Relaxed structures from a DFT study of interstitial Cu at the inversion domain boundary of the type IDB* on (10-10) in GaN (P63mc)

They can include metastable forms and reference structures, such as a clean host or a free molecule. Learned potentials proposed many of the starting structures, and made any amorphous part.

A guest at one site (CuGa144N144, charge +1), relaxed in r2SCAN:
289
Lattice="9.551 0 0 0 10.3685 0 0 0 33.1744" pbc="T T T"
Ga 9.549 5.13 0.85
N 9.549 8.365 0.844
Ga 3.18 10.315 0.849
Ga 6.367 10.315 0.849
Ga 9.549 10.317 0.842
N 3.181 3.178 0.864
N 6.366 3.178 0.864
N 9.549 3.179 0.861
Ga 3.181 5.129 0.853
Ga 6.366 5.129 0.853
N 3.179 8.362 0.855
N 6.367 8.362 0.855
Ga 1.582 7.719 1.748
Ga 4.773 7.718 1.749
Ga 7.964 7.719 1.748
N 1.586 0.586 1.773
N 4.773 0.582 1.774
N 7.961 0.586 1.772
Ga 1.588 2.537 1.768
Ga 4.773 2.534 1.766
Ga 7.959 2.537 1.767
N 1.588 5.767 1.78
N 4.773 5.766 1.78
N 7.959 5.767 1.78
N 1.588 3.171 3.62
N 4.773 3.168 3.618
N 7.96 3.172 3.619
Ga 1.582 5.123 3.608
Ga 4.773 5.118 3.607
Ga 7.965 5.123 3.608
N 4.773 8.35 3.599
N 1.572 8.36 3.592
N 7.973 8.36 3.592
Ga 1.578 10.314 3.597
Ga 4.773 10.305 3.597
Ga 7.971 10.314 3.596
N 3.176 0.576 4.515
N 6.372 0.578 4.511
N 9.549 0.579 4.549
Ga 3.181 2.525 4.513
Ga 6.367 2.527 4.512
Ga 9.549 2.53 4.528
N 3.18 5.753 4.538
N 6.366 5.753 4.538
N 9.549 5.763 4.547
Ga 3.157 7.702 4.457
Ga 6.388 7.702 4.457
Ga 9.549 7.713 4.519
N 3.161 8.345 6.307
N 6.382 8.345 6.308
Ga 3.149 10.323 6.339
Ga 6.402 10.326 6.332
N 3.181 3.157 6.374
N 6.368 3.158 6.373
N 9.55 3.186 6.378
Ga 3.146 5.09 6.37
Ga 6.401 5.091 6.37
Ga 9.549 5.133 6.393
N 9.548 8.369 6.369
Ga 9.55 10.314 6.395
Ga 4.768 7.532 6.983
N 4.775 0.6 7.233
N 1.593 0.568 7.291
N 7.955 0.569 7.29
Ga 1.585 2.553 7.267
Ga 4.775 2.571 7.277
Ga 7.964 2.554 7.267
N 4.773 5.671 7.271
N 1.592 5.762 7.285
N 7.955 5.762 7.285
Ga 1.588 7.743 7.254
Ga 7.957 7.743 7.255
Cu 4.814 9.393 8.25
Ga 1.588 0.674 9.245
Ga 7.957 0.674 9.245
N 1.592 2.655 9.215
N 4.773 2.747 9.229
N 7.955 2.655 9.215
Ga 4.775 5.846 9.223
Ga 1.585 5.864 9.232
Ga 7.964 5.863 9.233
N 1.593 7.849 9.209
N 7.955 7.848 9.21
N 4.775 7.817 9.267
Ga 4.768 0.885 9.517
N 9.548 0.048 10.131
Ga 3.146 3.327 10.13
Ga 6.401 3.326 10.13
Ga 9.549 3.284 10.107
N 9.55 5.232 10.122
N 3.181 5.26 10.126
N 6.368 5.259 10.126
Ga 9.55 8.472 10.105
N 3.161 0.072 10.193
N 6.382 0.072 10.192
Ga 3.149 8.463 10.161
Ga 6.402 8.46 10.168
Ga 3.157 0.715 12.043
Ga 6.388 0.715 12.043
Ga 9.548 0.704 11.981
N 3.18 2.664 11.962
N 6.366 2.664 11.962
N 9.549 2.654 11.953
Ga 3.181 5.892 11.987
Ga 6.367 5.89 11.988
Ga 9.549 5.887 11.972
N 3.176 7.841 11.985
N 6.372 7.839 11.989
N 9.549 7.838 11.951
N 1.572 0.057 12.908
N 4.773 0.067 12.901
N 7.973 0.057 12.908
Ga 1.582 3.294 12.892
Ga 4.773 3.299 12.893
Ga 7.965 3.294 12.892
N 1.588 5.246 12.88
N 4.773 5.249 12.882
N 7.96 5.245 12.88
Ga 1.578 8.472 12.903
Ga 4.773 8.481 12.903
Ga 7.971 8.472 12.904
N 1.588 2.65 14.72
N 7.959 2.65 14.72
N 4.773 2.651 14.72
Ga 1.588 5.88 14.732
Ga 4.773 5.883 14.734
Ga 7.959 5.88 14.733
N 1.586 7.831 14.727
N 4.773 7.835 14.726
N 7.961 7.831 14.728
Ga 1.582 0.698 14.752
Ga 4.773 0.699 14.751
Ga 7.964 0.698 14.751
N 3.179 0.055 15.645
N 6.367 0.055 15.645
Ga 3.181 3.288 15.647
Ga 6.366 3.288 15.647
N 3.181 5.24 15.636
N 6.366 5.24 15.636
N 9.549 5.238 15.638
N 9.549 0.052 15.656
Ga 9.549 3.287 15.65
Ga 3.18 8.47 15.651
Ga 6.367 8.47 15.651
Ga 9.549 8.469 15.658
Ga 3.181 0.69 17.491
Ga 6.366 0.69 17.491
Ga 9.549 0.69 17.497
N 3.181 2.643 17.474
N 6.366 2.643 17.474
N 9.549 2.643 17.477
Ga 3.181 5.874 17.484
Ga 6.366 5.874 17.484
Ga 9.549 5.873 17.486
N 3.181 7.826 17.477
N 6.366 7.826 17.477
N 9.549 7.825 17.482
N 1.591 0.048 18.398
N 4.773 0.048 18.394
N 7.956 0.048 18.398
Ga 1.59 3.281 18.399
Ga 4.773 3.281 18.397
Ga 7.957 3.281 18.399
N 1.59 5.232 18.391
N 4.773 5.233 18.39
N 7.957 5.232 18.391
Ga 1.59 8.464 18.402
Ga 4.773 8.465 18.399
Ga 7.957 8.464 18.401
Ga 1.59 0.683 20.241
Ga 4.773 0.683 20.239
Ga 7.957 0.683 20.241
N 1.59 2.636 20.229
N 4.773 2.636 20.227
N 7.957 2.636 20.229
Ga 1.59 5.867 20.237
Ga 4.773 5.867 20.236
Ga 7.957 5.867 20.237
N 1.59 7.82 20.23
N 4.773 7.82 20.229
N 7.957 7.82 20.23
N 3.182 0.043 21.147
N 6.365 0.043 21.147
N 9.549 0.043 21.147
Ga 3.182 3.279 21.141
Ga 6.365 3.279 21.141
Ga 9.549 3.279 21.141
N 3.182 5.228 21.144
N 6.365 5.228 21.144
N 9.549 5.228 21.144
Ga 3.182 8.463 21.142
Ga 6.365 8.463 21.142
Ga 9.549 8.463 21.142
Ga 3.182 0.68 22.995
Ga 6.365 0.68 22.995
Ga 9.549 0.68 22.995
N 3.182 2.623 22.976
N 6.365 2.623 22.976
N 9.549 2.623 22.976
Ga 3.182 5.863 22.993
Ga 6.365 5.863 22.993
Ga 9.549 5.863 22.994
N 3.182 7.807 22.976
N 6.365 7.807 22.976
N 9.549 7.807 22.977
N 1.59 0.049 23.87
N 4.773 0.049 23.87
N 7.957 0.049 23.87
Ga 1.59 3.253 23.861
Ga 4.774 3.253 23.861
Ga 7.957 3.253 23.861
N 1.59 5.233 23.869
N 4.774 5.233 23.869
N 7.957 5.233 23.869
Ga 1.59 8.437 23.861
Ga 4.774 8.437 23.861
Ga 7.957 8.437 23.861
N 1.59 3.184 25.805
N 4.774 3.184 25.805
N 7.957 3.184 25.805
Ga 1.59 5.164 25.813
Ga 4.773 5.164 25.813
Ga 7.957 5.164 25.813
N 1.59 8.368 25.805
N 4.773 8.368 25.805
N 7.957 8.368 25.805
Ga 1.59 10.349 25.813
Ga 4.774 10.349 25.813
Ga 7.957 10.349 25.813
N 3.182 0.61 26.698
N 6.365 0.61 26.698
N 9.549 0.61 26.698
Ga 3.182 2.554 26.681
Ga 6.365 2.554 26.681
Ga 9.549 2.554 26.681
N 3.182 5.794 26.698
N 6.365 5.794 26.698
N 9.549 5.794 26.698
Ga 3.182 7.737 26.679
Ga 6.365 7.737 26.679
Ga 9.549 7.737 26.679
N 3.182 3.189 28.53
N 6.365 3.189 28.53
N 9.549 3.189 28.53
Ga 3.182 5.138 28.533
Ga 6.365 5.138 28.533
Ga 9.549 5.138 28.533
N 3.182 8.374 28.528
N 6.365 8.374 28.528
N 9.549 8.374 28.528
Ga 3.182 10.322 28.532
Ga 6.365 10.322 28.532
Ga 9.549 10.323 28.532
N 1.59 0.597 29.444
N 4.773 0.597 29.446
N 7.957 0.597 29.444
Ga 1.59 2.55 29.438
Ga 4.774 2.55 29.439
Ga 7.957 2.55 29.438
N 1.59 5.781 29.446
N 4.773 5.781 29.447
N 7.957 5.781 29.446
Ga 1.59 7.734 29.434
Ga 4.773 7.734 29.436
Ga 7.957 7.734 29.434
N 1.59 3.185 31.283
N 4.774 3.184 31.284
N 7.957 3.185 31.283
Ga 1.59 5.136 31.276
Ga 4.773 5.136 31.277
Ga 7.957 5.136 31.276
N 1.591 8.369 31.277
N 4.773 8.369 31.28
N 7.956 8.369 31.277
Ga 1.59 10.321 31.273
Ga 4.773 10.321 31.276
Ga 7.957 10.321 31.273
N 3.181 0.591 32.197
N 6.366 0.591 32.197
N 9.549 0.592 32.193
Ga 3.181 2.543 32.191
Ga 6.366 2.543 32.191
Ga 9.549 2.544 32.189
N 3.181 5.774 32.2
N 6.366 5.774 32.2
N 9.549 5.774 32.197
Ga 3.181 7.727 32.184
Ga 6.366 7.727 32.184
Ga 9.549 7.727 32.178

A guest at one site (CuGa144N144, charge +1), relaxed in r2SCAN:
289
Lattice="9.551 0 0 0 10.3685 0 0 0 33.1744" pbc="T T T"
Ga 0.002 5.142 0.849
Ga 3.184 5.144 0.846
Ga 6.366 5.142 0.849
Ga 3.184 10.325 0.846
N 0.003 3.189 0.86
N 3.184 3.191 0.856
N 6.365 3.189 0.86
N 0.002 8.373 0.863
N 3.184 8.374 0.86
N 6.367 8.373 0.863
Ga 0.002 10.325 0.85
Ga 6.367 10.325 0.85
N 1.594 0.597 1.779
N 4.775 0.597 1.779
N 7.96 0.594 1.78
Ga 1.597 2.548 1.76
Ga 4.771 2.548 1.759
Ga 7.96 2.546 1.753
N 1.594 5.781 1.778
N 4.774 5.781 1.778
N 7.96 5.781 1.775
Ga 1.595 7.733 1.766
Ga 4.774 7.733 1.766
Ga 7.96 7.732 1.762
N 1.608 3.19 3.61
N 4.761 3.19 3.61
N 7.96 3.188 3.6
Ga 1.607 5.144 3.602
Ga 4.762 5.144 3.602
Ga 7.96 5.139 3.596
N 1.595 8.368 3.617
N 4.773 8.368 3.617
N 7.96 8.365 3.617
Ga 1.607 10.318 3.6
Ga 4.761 10.318 3.6
Ga 7.96 10.309 3.598
N 0.002 0.59 4.54
N 6.367 0.59 4.54
Ga 3.184 2.537 4.538
Ga 0.022 2.567 4.489
Ga 6.346 2.567 4.489
N 0 5.773 4.519
N 6.368 5.773 4.519
Ga 0.001 7.716 4.51
Ga 3.184 7.727 4.533
Ga 6.368 7.716 4.51
N 3.184 0.587 4.55
N 3.184 5.775 4.551
Cu 7.96 1.636 6.255
Ga 0.056 5.198 6.348
Ga 6.312 5.198 6.348
N 0.006 3.186 6.372
N 3.184 3.182 6.383
N 6.362 3.186 6.372
Ga 3.184 5.122 6.394
N 0.045 8.312 6.355
N 6.324 8.312 6.355
N 3.184 8.376 6.38
Ga 0.133 10.253 6.369
Ga 3.184 10.319 6.4
Ga 6.235 10.253 6.369
N 1.616 0.588 7.303
N 4.752 0.588 7.303
Ga 1.59 2.567 7.283
Ga 4.779 2.567 7.283
N 1.609 5.754 7.296
N 4.76 5.754 7.296
Ga 1.615 7.725 7.285
Ga 4.754 7.725 7.285
N 7.96 0.036 7.395
N 7.96 5.385 7.381
Ga 7.96 8.342 7.377
Ga 7.96 3.46 7.585
Ga 7.96 0.689 9.213
N 1.586 2.648 9.228
N 4.783 2.648 9.228
Ga 7.96 5.918 9.242
N 1.59 7.826 9.223
N 4.778 7.826 9.223
N 7.96 7.846 9.215
Ga 1.592 0.667 9.258
Ga 4.776 0.667 9.258
N 7.96 2.647 9.279
Ga 1.59 5.842 9.254
Ga 4.779 5.842 9.254
N 3.184 0.033 10.13
N 6.375 0.05 10.128
N 9.545 0.05 10.128
Ga 3.184 3.272 10.118
N 3.184 5.216 10.128
N 6.378 5.229 10.129
N 9.542 5.229 10.129
Ga 0.014 8.474 10.13
Ga 3.184 8.455 10.116
Ga 6.355 8.474 10.13
Ga 0.024 3.283 10.17
Ga 6.344 3.283 10.17
Ga 0 0.686 11.983
Ga 3.184 0.685 11.981
Ga 6.369 0.686 11.983
N 0.004 2.636 11.983
N 3.184 2.636 11.958
N 6.365 2.636 11.983
Ga 0.001 5.875 11.982
Ga 3.184 5.871 11.978
Ga 6.368 5.875 11.982
N -0.001 7.825 11.957
N 3.184 7.82 11.955
N 6.369 7.825 11.957
N 1.593 0.042 12.88
N 4.776 0.042 12.88
N 7.96 0.044 12.882
Ga 1.6 3.274 12.897
Ga 4.768 3.274 12.897
Ga 7.96 3.278 12.9
N 1.593 5.228 12.879
N 4.776 5.228 12.879
N 7.96 5.23 12.881
Ga 1.595 8.458 12.885
Ga 4.773 8.458 12.885
Ga 7.96 8.461 12.888
Ga 1.593 0.68 14.728
Ga 4.776 0.68 14.728
Ga 7.96 0.682 14.73
N 1.595 2.633 14.722
N 4.774 2.633 14.722
N 7.96 2.634 14.724
Ga 1.593 5.866 14.728
Ga 4.776 5.866 14.728
Ga 7.96 5.867 14.729
N 1.592 7.818 14.714
N 4.776 7.818 14.714
N 7.96 7.819 14.715
N 0.001 0.041 15.634
N 3.184 0.04 15.634
N 6.368 0.041 15.634
Ga 0.002 3.273 15.645
Ga 3.184 3.272 15.648
Ga 6.367 3.273 15.645
N 0.001 5.225 15.634
N 3.184 5.225 15.634
N 6.367 5.225 15.634
Ga 0.001 8.457 15.64
Ga 3.184 8.456 15.64
Ga 6.368 8.457 15.64
Ga 0.001 0.679 17.478
Ga 3.184 0.678 17.479
Ga 6.368 0.679 17.478
N 0.001 2.631 17.473
N 3.184 2.631 17.475
N 6.367 2.631 17.473
Ga 0.001 5.863 17.478
Ga 3.184 5.863 17.478
Ga 6.368 5.863 17.478
N 0.001 7.816 17.47
N 3.184 7.816 17.47
N 6.368 7.816 17.47
N 1.592 0.039 18.388
N 4.776 0.039 18.388
N 7.96 0.039 18.387
Ga 1.592 3.271 18.394
Ga 4.776 3.271 18.394
Ga 7.96 3.271 18.392
N 1.592 5.223 18.387
N 4.776 5.223 18.387
N 7.96 5.223 18.387
Ga 1.592 8.455 18.391
Ga 4.776 8.455 18.391
Ga 7.96 8.455 18.39
Ga 1.592 0.676 20.23
Ga 4.776 0.676 20.23
Ga 7.96 0.676 20.23
N 1.592 2.63 20.226
N 4.776 2.63 20.226
N 7.96 2.63 20.225
Ga 1.592 5.861 20.23
Ga 4.776 5.861 20.23
Ga 7.96 5.861 20.23
N 1.592 7.814 20.224
N 4.776 7.814 20.224
N 7.96 7.814 20.223
N 0 0.039 21.141
N 3.184 0.039 21.141
N 6.368 0.039 21.141
Ga 0 3.274 21.136
Ga 3.184 3.274 21.136
Ga 6.368 3.274 21.136
N 0 5.223 21.141
N 3.184 5.223 21.141
N 6.368 5.223 21.141
Ga 0 8.458 21.135
Ga 3.184 8.458 21.135
Ga 6.368 8.458 21.135
Ga 0 0.677 22.987
Ga 3.184 0.677 22.988
Ga 6.368 0.677 22.987
N 0 2.621 22.974
N 3.184 2.621 22.974
N 6.368 2.621 22.974
Ga 0.001 5.862 22.987
Ga 3.184 5.862 22.987
Ga 6.368 5.862 22.987
N 0.001 7.805 22.973
N 3.184 7.806 22.973
N 6.368 7.806 22.973
N 1.592 0.049 23.866
N 4.776 0.049 23.866
N 7.96 0.049 23.866
Ga 1.592 3.252 23.857
Ga 4.776 3.252 23.857
Ga 7.96 3.252 23.857
N 1.592 5.233 23.866
N 4.776 5.233 23.866
N 7.96 5.233 23.866
Ga 1.592 8.436 23.857
Ga 4.776 8.436 23.857
Ga 7.96 8.436 23.856
N 1.592 3.187 25.803
N 4.776 3.187 25.803
N 7.96 3.187 25.803
Ga 1.592 5.167 25.808
Ga 4.776 5.167 25.808
Ga 7.96 5.167 25.808
N 1.592 8.371 25.803
N 4.776 8.371 25.803
N 7.96 8.371 25.803
Ga 1.592 10.351 25.808
Ga 4.776 10.351 25.808
Ga 7.96 10.351 25.808
N 0 0.613 26.696
N 3.184 0.613 26.696
N 6.368 0.613 26.696
Ga 0 2.557 26.677
Ga 3.184 2.557 26.677
Ga 6.368 2.557 26.677
N 0 5.798 26.696
N 3.184 5.798 26.696
N 6.368 5.798 26.696
Ga 0 7.741 26.677
Ga 3.184 7.741 26.677
Ga 6.368 7.741 26.677
N 0 3.195 28.528
N 3.184 3.195 28.528
N 6.368 3.195 28.528
Ga 0 5.144 28.529
Ga 3.184 5.144 28.529
Ga 6.368 5.144 28.529
N 0 8.379 28.529
N 3.184 8.379 28.529
N 6.368 8.379 28.529
Ga 0 10.328 28.53
Ga 3.184 10.328 28.529
Ga 6.368 10.328 28.53
N 1.592 0.603 29.445
N 4.776 0.603 29.445
N 7.96 0.603 29.446
Ga 1.592 2.557 29.434
Ga 4.776 2.557 29.434
Ga 7.96 2.557 29.435
N 1.592 5.788 29.444
N 4.776 5.788 29.444
N 7.96 5.787 29.446
Ga 1.592 7.741 29.435
Ga 4.776 7.741 29.435
Ga 7.96 7.741 29.436
N 1.592 3.193 31.28
N 4.776 3.193 31.28
N 7.96 3.193 31.283
Ga 1.592 5.145 31.272
Ga 4.776 5.145 31.272
Ga 7.96 5.145 31.274
N 1.592 8.377 31.282
N 4.776 8.377 31.282
N 7.96 8.377 31.284
Ga 1.592 10.329 31.273
Ga 4.776 10.329 31.273
Ga 7.96 10.329 31.275
N 0.001 0.6 32.2
N 3.184 0.6 32.197
N 6.368 0.6 32.2
Ga 0.002 2.552 32.185
Ga 3.184 2.553 32.183
Ga 6.367 2.552 32.185
N 0.001 5.784 32.199
N 3.184 5.785 32.196
N 6.367 5.784 32.199
Ga 0.001 7.737 32.188
Ga 3.184 7.737 32.186
Ga 6.367 7.737 32.188

A guest at one site (CuGa144N144, charge +1), relaxed in r2SCAN:
289
Lattice="9.551 0 0 0 10.3685 0 0 0 33.1744" pbc="T T T"
Ga 0.001 10.243 0.739
N 3.216 3.211 0.844
N 6.337 3.211 0.844
Ga 3.215 10.316 0.837
Ga 6.337 10.316 0.837
N 0.001 3.203 0.856
Ga 0.001 5.163 0.858
Ga 3.196 5.167 0.855
Ga 6.356 5.167 0.855
N 0.001 8.335 0.857
N 3.188 8.37 0.864
N 6.364 8.37 0.864
Ga 1.654 2.63 1.75
Ga 7.899 2.63 1.75
N 1.641 0.582 1.764
N 4.776 0.597 1.794
N 7.911 0.582 1.764
Ga 4.776 2.55 1.789
N 1.597 5.776 1.791
N 4.776 5.787 1.798
N 7.956 5.776 1.791
Ga 1.603 7.726 1.782
Ga 4.776 7.735 1.792
Ga 7.949 7.726 1.782
Cu 0.001 1.174 2.715
N 1.601 3.202 3.638
N 4.776 3.182 3.629
N 7.952 3.202 3.638
Ga 4.776 5.136 3.635
Ga 1.598 5.163 3.641
Ga 7.955 5.163 3.641
N 1.602 8.333 3.639
N 7.951 8.333 3.639
N 4.776 8.373 3.633
Ga 4.776 10.324 3.637
Ga 1.694 10.242 3.707
Ga 7.858 10.242 3.707
N 0.001 0.582 4.619
N 3.212 0.6 4.584
N 6.34 0.6 4.584
Ga 0.001 2.627 4.633
Ga 3.189 2.553 4.561
Ga 6.363 2.553 4.561
N 0.001 5.774 4.563
N 3.192 5.77 4.562
N 6.36 5.77 4.561
Ga 0.001 7.72 4.568
Ga 3.203 7.708 4.567
Ga 6.349 7.708 4.567
N 0.001 3.22 6.439
N 3.185 3.197 6.395
N 6.368 3.197 6.395
Ga 3.187 5.142 6.42
Ga 6.366 5.142 6.42
Ga 0.001 5.167 6.434
N 0.001 8.381 6.397
N 3.186 8.384 6.392
N 6.366 8.384 6.392
Ga 3.193 10.327 6.444
Ga 6.359 10.326 6.444
Ga 0.001 10.319 6.471
N 1.598 0.592 7.306
N 4.776 0.593 7.31
N 7.954 0.592 7.306
Ga 1.603 2.574 7.31
Ga 4.776 2.574 7.299
Ga 7.949 2.574 7.31
N 1.599 5.779 7.294
N 4.776 5.773 7.293
N 7.954 5.779 7.294
Ga 1.598 7.756 7.295
Ga 4.776 7.753 7.296
Ga 7.954 7.756 7.295
N 1.595 2.642 9.24
N 4.776 2.645 9.234
N 7.958 2.642 9.24
Ga 4.776 5.844 9.25
N 1.593 7.829 9.23
N 4.776 7.826 9.23
N 7.959 7.829 9.23
Ga 1.595 0.663 9.264
Ga 4.776 0.665 9.262
Ga 7.957 0.663 9.264
Ga 1.594 5.847 9.251
Ga 7.958 5.847 9.251
N 0.001 0.03 10.129
N 3.186 0.029 10.133
N 6.367 0.029 10.133
Ga 0.001 3.273 10.124
Ga 3.186 3.273 10.126
Ga 6.366 3.273 10.126
N 0.001 5.216 10.124
N 3.185 5.216 10.127
N 6.368 5.216 10.127
Ga 0.001 8.454 10.12
Ga 3.185 8.454 10.121
Ga 6.367 8.454 10.121
Ga 0.001 0.682 11.979
Ga 3.185 0.682 11.98
Ga 6.368 0.682 11.98
N 0.001 2.631 11.96
N 3.185 2.631 11.961
N 6.367 2.631 11.961
Ga 0.001 5.866 11.974
Ga 3.185 5.867 11.975
Ga 6.368 5.867 11.975
N 0.001 7.815 11.957
N 3.184 7.815 11.958
N 6.368 7.815 11.958
N 1.592 0.037 12.878
N 4.776 0.036 12.879
N 7.96 0.037 12.878
Ga 1.592 3.268 12.882
Ga 4.776 3.268 12.883
Ga 7.96 3.268 12.882
N 1.592 5.221 12.875
N 4.776 5.221 12.876
N 7.96 5.221 12.875
Ga 1.592 8.452 12.88
Ga 4.776 8.452 12.881
Ga 7.96 8.452 12.88
Ga 1.592 0.676 14.721
Ga 4.776 0.676 14.722
Ga 7.96 0.676 14.721
N 1.592 2.629 14.713
N 4.776 2.629 14.715
N 7.96 2.629 14.713
Ga 1.592 5.861 14.719
Ga 4.776 5.861 14.72
Ga 7.96 5.861 14.719
N 1.592 7.813 14.712
N 4.776 7.813 14.713
N 7.96 7.813 14.712
N 0.001 0.036 15.63
N 3.184 0.036 15.63
N 6.368 0.036 15.63
Ga 0.001 3.268 15.633
Ga 3.184 3.268 15.633
Ga 6.368 3.268 15.633
N 0.001 5.22 15.629
N 3.184 5.22 15.629
N 6.368 5.22 15.629
Ga 0.001 8.452 15.632
Ga 3.184 8.452 15.632
Ga 6.368 8.452 15.632
Ga 0.001 0.675 17.469
Ga 3.184 0.675 17.469
Ga 6.368 0.675 17.469
N 0.001 2.628 17.466
N 3.184 2.628 17.467
N 6.368 2.628 17.467
Ga 0.001 5.86 17.468
Ga 3.184 5.86 17.469
Ga 6.368 5.86 17.469
N 0.001 7.812 17.466
N 3.184 7.812 17.466
N 6.368 7.812 17.466
N 1.592 0.036 18.382
N 4.776 0.036 18.382
N 7.96 0.036 18.382
Ga 1.592 3.268 18.382
Ga 4.776 3.268 18.382
Ga 7.96 3.268 18.382
N 1.592 5.22 18.382
N 4.776 5.22 18.382
N 7.96 5.22 18.382
Ga 1.592 8.452 18.382
Ga 4.776 8.452 18.382
Ga 7.96 8.452 18.382
Ga 1.592 0.675 20.22
Ga 4.776 0.675 20.22
Ga 7.96 0.675 20.22
N 1.592 2.628 20.219
N 4.776 2.628 20.219
N 7.96 2.628 20.219
Ga 1.592 5.859 20.22
Ga 4.776 5.859 20.22
Ga 7.96 5.859 20.22
N 1.592 7.813 20.219
N 4.776 7.813 20.219
N 7.96 7.813 20.219
N 0.001 0.038 21.135
N 3.184 0.038 21.135
N 6.368 0.038 21.135
Ga 0.001 3.273 21.125
Ga 3.184 3.273 21.125
Ga 6.368 3.273 21.125
N 0.001 5.222 21.135
N 3.184 5.222 21.135
N 6.368 5.222 21.135
Ga 0.001 8.457 21.125
Ga 3.184 8.457 21.125
Ga 6.368 8.457 21.125
Ga 0.001 0.678 22.977
Ga 3.184 0.678 22.976
Ga 6.368 0.678 22.976
N 0.001 2.622 22.968
N 3.184 2.622 22.968
N 6.368 2.622 22.968
Ga 0.001 5.862 22.977
Ga 3.184 5.862 22.977
Ga 6.368 5.862 22.977
N 0.001 7.806 22.968
N 3.184 7.806 22.968
N 6.368 7.806 22.968
Ga 1.592 3.254 23.847
Ga 4.776 3.254 23.847
Ga 7.96 3.254 23.847
Ga 1.592 8.437 23.847
Ga 4.776 8.437 23.846
Ga 7.96 8.437 23.847
N 1.592 0.049 23.859
N 4.776 0.049 23.857
N 7.96 0.049 23.859
N 1.592 5.234 23.86
N 4.776 5.235 23.86
N 7.96 5.234 23.86
N 1.592 3.189 25.798
N 4.776 3.189 25.797
N 7.96 3.189 25.798
Ga 1.592 5.169 25.799
Ga 4.776 5.169 25.799
Ga 7.96 5.169 25.799
N 1.592 8.373 25.798
N 4.776 8.373 25.797
N 7.96 8.373 25.798
Ga 1.592 10.353 25.797
Ga 4.776 10.353 25.795
Ga 7.96 10.353 25.797
N 0.001 0.615 26.689
N 3.185 0.615 26.686
N 6.368 0.615 26.686
Ga 0.001 2.559 26.668
Ga 3.184 2.559 26.666
Ga 6.368 2.559 26.666
N 0.001 5.799 26.693
N 3.184 5.799 26.691
N 6.368 5.799 26.691
Ga 0.001 7.742 26.668
Ga 3.184 7.742 26.667
Ga 6.368 7.742 26.667
N 0.001 3.195 28.524
N 3.184 3.196 28.521
N 6.369 3.196 28.521
Ga 0.001 5.144 28.523
Ga 3.185 5.145 28.521
Ga 6.368 5.145 28.521
N 0.001 8.379 28.525
N 3.185 8.379 28.523
N 6.368 8.379 28.523
Ga 0.001 10.327 28.517
Ga 3.186 10.328 28.513
Ga 6.366 10.328 28.513
N 1.595 0.604 29.431
N 4.776 0.604 29.433
N 7.957 0.604 29.431
Ga 1.593 2.558 29.425
Ga 4.776 2.558 29.421
Ga 7.959 2.558 29.425
N 1.593 5.786 29.443
N 4.776 5.788 29.441
N 7.959 5.786 29.443
Ga 1.594 7.739 29.427
Ga 4.776 7.741 29.428
Ga 7.958 7.739 29.427
Ga 1.605 10.327 31.25
Ga 7.947 10.327 31.25
N 1.595 3.189 31.279
N 4.776 3.195 31.269
N 7.958 3.189 31.279
Ga 1.596 5.142 31.27
Ga 4.776 5.148 31.268
Ga 7.956 5.142 31.27
N 1.593 8.376 31.28
N 4.776 8.378 31.278
N 7.959 8.376 31.28
Ga 4.776 10.329 31.256
N 0.001 0.602 32.16
N 3.189 0.6 32.191
N 6.364 0.6 32.191
Ga 0.001 2.559 32.182
Ga 3.191 2.554 32.175
Ga 6.361 2.554 32.175
N 0.001 5.775 32.195
N 3.186 5.787 32.197
N 6.367 5.787 32.197
Ga 0.001 7.716 32.168
Ga 3.186 7.737 32.186
Ga 6.366 7.737 32.186
